Relaxed structures: C2/c BiVO4(11-1) on Fd-3m Si(111)

2 cells of BiVO4(11-1) on 5 of Si(111), with [1-10] along [1-21]; the film is strained by +2.2% and −3.5% in the plane and +0.8% along its normal. The learned potential PET-MAD placed the film on the substrate, for up to three pairs of terminations. DFT then relaxed up to 6 Å on each side of the interface, with the rest of the substrate held and the rest of the film rigid, and the same atoms of each slab alone.

The interface (16 Bi, 5 H, 64 O, 80 Si and 16 V atoms), relaxed in r2SCAN+rVV10:
181
Lattice="0 6.6516 0 -9.6007 -3.3258 0 0 0 57.6" pbc="T T F"
H -9.589 -3.32 6.74
H -7.669 0.006 6.74
H -3.829 0.006 6.74
H -5.749 3.332 6.74
H -1.909 3.332 6.74
Si -9.592 -3.322 8.233
Si -7.672 0.004 8.233
Si -3.832 0.004 8.233
Si -5.752 3.33 8.233
Si -1.911 3.33 8.233
Si -7.673 -2.215 8.989
Si -9.593 1.111 8.989
Si -5.753 1.111 8.989
Si -1.913 1.111 8.989
Si -3.833 4.437 8.989
Si -7.671 -2.214 11.339
Si -9.591 1.112 11.339
Si -5.751 1.112 11.339
Si -1.911 1.112 11.339
Si -3.831 4.438 11.339
Si -9.591 -1.106 12.118
Si -5.751 -1.106 12.118
Si -7.671 2.22 12.118
Si -3.831 2.22 12.118
Si -1.911 5.546 12.118
Si -5.76 -1.109 14.465
Si -7.681 2.217 14.465
Si -3.84 2.217 14.465
Si 0 2.217 14.465
Si -1.92 5.543 14.465
Si -7.681 0 15.249
Si -3.84 0 15.249
Si 0 0 15.249
Si -5.76 3.326 15.249
Si -1.92 3.326 15.249
Si -7.681 0 17.6
Si -3.84 0 17.6
Si 0 0 17.6
Si -5.76 3.326 17.6
Si -1.92 3.326 17.6
Si -7.681 -2.217 18.384
Si -5.76 1.109 18.384
Si -1.92 1.109 18.384
Si -3.84 4.434 18.384
Si 0 4.434 18.384
Si -7.681 -2.217 20.736
Si -5.76 1.109 20.736
Si -1.92 1.109 20.736
Si -3.84 4.434 20.736
Si 0 4.434 20.736
Si -5.76 -1.109 21.52
Si -7.681 2.217 21.52
Si -3.84 2.217 21.52
Si 0 2.217 21.52
Si -1.92 5.543 21.52
Si -5.76 -1.109 23.872
Si -7.681 2.217 23.872
Si -3.84 2.217 23.872
Si 0 2.217 23.872
Si -1.92 5.543 23.872
Si -7.681 0 24.655
Si -3.84 0 24.655
Si 0 0 24.655
Si -5.76 3.326 24.655
Si -1.92 3.326 24.655
Si -7.646 0.014 26.989
Si -3.855 0.025 27.047
Si -0.053 0 27.018
Si -5.74 3.313 27
Si -1.929 3.296 27
Si -7.686 -2.226 27.661
Si -9.593 1.072 27.708
Si -3.82 4.442 27.776
Si -5.774 1.137 27.898
Si -1.956 1.121 27.92
Si -7.668 -2.236 29.96
Si -0.024 4.364 30.027
Si -3.808 4.447 30.118
Si -5.838 1.157 30.314
Si -1.985 1.133 30.35
Si -5.788 -1.137 30.779
Si -9.525 -1.202 30.909
Si -7.851 2.295 30.903
Si -1.859 5.499 30.946
Si -3.957 2.336 31.134
O -9.251 -1.39 32.537
O -8.379 2.602 32.454
O -4.236 2.825 32.73
O -4.05 0.354 33.208
Bi -0.571 4.629 33.246
Bi -5.275 -1.477 33.402
V -8.627 -2.585 33.816
O -6.957 -0.059 33.957
V -4.018 1.691 34.225
O -2.517 4.869 34.185
O -7.033 3.731 34.413
O -0.24 6.397 34.543
O -2.416 1.792 34.725
O -8.983 -1.266 35.245
V -7.558 -0.254 35.517
O -5.106 1.286 35.516
O -4.319 3.633 35.465
V -2.884 4.527 35.776
O -7.93 1.254 36.267
O -6.427 -1.141 36.472
O -2.984 -0.585 36.525
Bi -6.234 3.06 36.541
O -1.543 3.663 36.509
Bi -1.299 1.426 36.591
O -9.152 -0.802 38.014
Bi -4.748 -0.186 37.959
Bi -9.566 1.427 38.024
O -4.343 4.179 38.029
O -3.195 1.771 38.182
O -8.089 3.415 38.252
O -1.206 0.028 38.708
O -6.007 1.691 38.708
V -8.193 -1.763 39.089
V -3.392 3.225 39.089
O -6.597 -1.147 39.356
O -1.797 3.842 39.356
O -3.615 -0.672 39.956
O -8.416 0.991 39.956
V -2.023 -0.046 40.227
V -6.823 1.617 40.227
O -9.01 -1.833 40.61
O -4.21 3.155 40.61
O -2.185 1.461 41.041
O -6.985 3.124 41.041
O -5.808 0.707 41.283
O -1.008 5.695 41.283
Bi -5.428 -1.636 41.421
Bi -0.627 3.352 41.421
Bi -3.998 1.726 42.605
Bi -8.799 3.389 42.605
O -3.617 -0.616 42.737
O -8.418 1.047 42.737
O -7.248 -1.372 42.992
O -2.447 3.617 42.992
O -0.421 1.929 43.418
O -5.221 3.592 43.418
V -7.407 0.138 43.799
V -2.607 5.127 43.799
O -5.812 0.755 44.067
O -1.011 5.743 44.067
O -2.83 1.229 44.666
O -7.63 2.892 44.666
V -1.237 1.856 44.938
V -6.038 3.519 44.938
O -8.224 0.068 45.32
O -3.424 5.057 45.32
O -6.199 -1.626 45.752
O -1.399 3.363 45.752
O -0.271 0.901 45.979
O -5.072 2.564 45.979
Bi -4.712 0.224 46.102
Bi -9.512 1.887 46.102
Bi -8.077 -1.329 47.37
O -2.718 1.299 47.399
O -7.518 2.962 47.399
Bi -3.277 3.66 47.37
O -6.571 0.468 47.676
O -1.771 5.457 47.676
O -4.589 -1.322 48.257
O -9.389 0.341 48.257
V -1.835 0.338 48.458
V -6.635 2 48.458
O -0.134 0.814 48.741
O -4.934 2.477 48.741
O -7.167 -1.716 49.483
O -2.366 3.272 49.483
V -5.454 -1.248 49.772
V -0.654 3.741 49.772
O -2.637 0.423 49.927
O -7.437 2.086 49.927
O -5.364 0.296 50.447
O -0.564 5.285 50.447
Bi -8.777 -2.892 50.623
Bi -3.976 2.096 50.623
O -0.07 2.635 50.868
O -4.87 4.298 50.868

The strained slab of C2/c BiVO4(11-1) alone (16 Bi, 64 O and 16 V atoms), relaxed in r2SCAN+rVV10:
96
Lattice="0 6.6516 0 -9.6007 -3.3258 0 0 0 30.72" pbc="T T F"
O -9.367 -2.556 6.512
O -4.567 2.433 6.512
Bi -0.685 2.977 6.76
Bi -5.486 4.64 6.76
O -4.085 -0.218 6.939
O -8.886 1.445 6.94
O -6.807 -0.335 7.448
O -2.007 4.653 7.448
V -3.983 1.328 7.609
V -8.783 2.991 7.609
O -2.263 1.784 7.889
O -7.063 3.447 7.889
O -9.321 -0.726 8.63
O -4.52 4.262 8.63
V -7.617 -0.251 8.92
V -2.816 4.738 8.919
O -4.852 1.421 9.123
O -0.052 6.41 9.123
O -2.875 -0.381 9.707
O -7.675 1.282 9.707
O -6.736 -1.223 9.97
Bi -1.352 1.404 10.011
Bi -6.152 3.067 10.011
O -1.936 3.766 9.97
Bi -4.732 -0.151 11.29
Bi -9.532 1.512 11.29
O -9.164 -0.823 11.385
O -4.363 4.166 11.385
O -3.281 1.692 11.677
O -8.081 3.355 11.677
O -1.206 0.023 12.058
O -6.006 1.686 12.058
V -8.192 -1.768 12.439
V -3.392 3.22 12.439
O -6.597 -1.152 12.706
O -1.797 3.837 12.706
O -3.615 -0.677 13.306
O -8.415 0.986 13.306
V -2.023 -0.051 13.577
V -6.823 1.612 13.577
O -9.01 -1.839 13.96
O -4.209 3.15 13.96
O -2.184 1.456 14.391
O -6.985 3.119 14.391
O -5.808 0.702 14.633
O -1.007 5.69 14.633
Bi -5.427 -1.641 14.771
Bi -0.627 3.347 14.771
Bi -3.998 1.721 15.956
Bi -8.798 3.384 15.956
O -3.617 -0.621 16.087
O -8.417 1.042 16.087
O -7.247 -1.377 16.342
O -2.447 3.612 16.342
O -0.42 1.924 16.768
O -5.221 3.587 16.768
V -7.407 0.133 17.149
V -2.606 5.122 17.149
O -5.811 0.75 17.417
O -1.011 5.738 17.417
O -2.829 1.224 18.016
O -7.63 2.887 18.016
V -1.237 1.851 18.288
V -6.037 3.514 18.288
O -8.224 0.063 18.67
O -3.424 5.052 18.67
O -6.199 -1.631 19.102
O -1.399 3.358 19.102
O -0.271 0.896 19.329
O -5.072 2.559 19.329
Bi -4.712 0.219 19.452
Bi -9.512 1.882 19.452
Bi -8.077 -1.334 20.72
O -2.718 1.294 20.749
O -7.518 2.957 20.749
Bi -3.276 3.655 20.72
O -6.571 0.463 21.026
O -1.77 5.452 21.026
O -4.589 -1.327 21.607
O -9.389 0.335 21.607
V -1.835 0.332 21.808
V -6.635 1.995 21.808
O -0.134 0.809 22.091
O -4.934 2.472 22.091
O -7.166 -1.722 22.833
O -2.366 3.267 22.833
V -5.454 -1.253 23.122
V -0.654 3.736 23.122
O -2.636 0.418 23.277
O -7.437 2.08 23.277
O -5.364 0.291 23.797
O -0.564 5.28 23.797
Bi -8.777 -2.897 23.973
Bi -3.976 2.091 23.973
O -0.069 2.63 24.218
O -4.87 4.293 24.218
